Relaxed crystal structures

Y2Mn3RuGe4 (P-4m2), relaxed in r2SCAN:
{"group": "P-4m2", "cell": {"a": 4.058, "c": 10.762}, "sites": [["Y", "2g", 0, 0.5, 0.257], ["Mn", "1a", 0, 0, 0], ["Mn", "1b", 0.5, 0.5, 0], ["Mn", "1c", 0.5, 0.5, 0.5], ["Ru", "1d", 0, 0, 0.5], ["Ge", "2g", 0, 0.5, 0.6299], ["Ge", "2g", 0, 0.5, 0.863]]}

SrMnRuGe2 (P4/nmm), relaxed in r2SCAN:
{"group": "P4/nmm", "origin": 1, "cell": {"a": 4.32, "c": 10.564}, "sites": [["Sr", "2c", 0, 0.5, 0.2578], ["Mn", "2a", 0, 0, 0], ["Ru", "2b", 0, 0, 0.5], ["Ge", "2c", 0, 0.5, 0.6061], ["Ge", "2c", 0, 0.5, 0.8676]]}

LaMnRuGe2 (P4/nmm), relaxed in r2SCAN:
{"group": "P4/nmm", "origin": 1, "cell": {"a": 4.293, "c": 10.523}, "sites": [["La", "2c", 0, 0.5, 0.2638], ["Mn", "2a", 0, 0, 0], ["Ru", "2b", 0, 0, 0.5], ["Ge", "2c", 0, 0.5, 0.6094], ["Ge", "2c", 0, 0.5, 0.8649]]}

La2MnRuGe2 (P4/nmm), relaxed in r2SCAN:
{"group": "P4/nmm", "origin": 1, "cell": {"a": 4.302, "c": 14.548}, "sites": [["La", "2c", 0, 0.5, 0.3491], ["La", "2c", 0, 0.5, 0.8286], ["Mn", "2a", 0, 0, 0], ["Ru", "2b", 0, 0, 0.5], ["Ge", "2c", 0, 0.5, 0.1053], ["Ge", "2c", 0, 0.5, 0.5895]]}

Ca2MnRuGe2 (P4/nmm), relaxed in r2SCAN:
{"group": "P4/nmm", "origin": 1, "cell": {"a": 4.285, "c": 13.76}, "sites": [["Ca", "2c", 0, 0.5, 0.347], ["Ca", "2c", 0, 0.5, 0.8292], ["Mn", "2a", 0, 0, 0], ["Ru", "2b", 0, 0, 0.5], ["Ge", "2c", 0, 0.5, 0.1119], ["Ge", "2c", 0, 0.5, 0.5902]]}

Mg2MnRuGe2 (P4/nmm), relaxed in r2SCAN:
{"group": "P4/nmm", "origin": 1, "cell": {"a": 4.094, "c": 12.535}, "sites": [["Mg", "2c", 0, 0.5, 0.3453], ["Mg", "2c", 0, 0.5, 0.8284], ["Mn", "2a", 0, 0, 0], ["Ru", "2b", 0, 0, 0.5], ["Ge", "2c", 0, 0.5, 0.1263], ["Ge", "2c", 0, 0.5, 0.6104]]}

Sr2MnRuGe2 (P4/nmm), relaxed in r2SCAN:
{"group": "P4/nmm", "origin": 1, "cell": {"a": 4.39, "c": 14.693}, "sites": [["Sr", "2c", 0, 0.5, 0.3474], ["Sr", "2c", 0, 0.5, 0.8321], ["Mn", "2a", 0, 0, 0], ["Ru", "2b", 0, 0, 0.5], ["Ge", "2c", 0, 0.5, 0.1028], ["Ge", "2c", 0, 0.5, 0.5802]]}

Ca2MnRuGe2 (P-4m2), relaxed in r2SCAN:
{"group": "P-4m2", "cell": {"a": 4.116, "c": 7.232}, "sites": [["Ca", "2g", 0, 0.5, 0.6694], ["Mn", "1a", 0, 0, 0], ["Ru", "1b", 0.5, 0.5, 0], ["Ge", "2g", 0, 0.5, 0.2058]]}
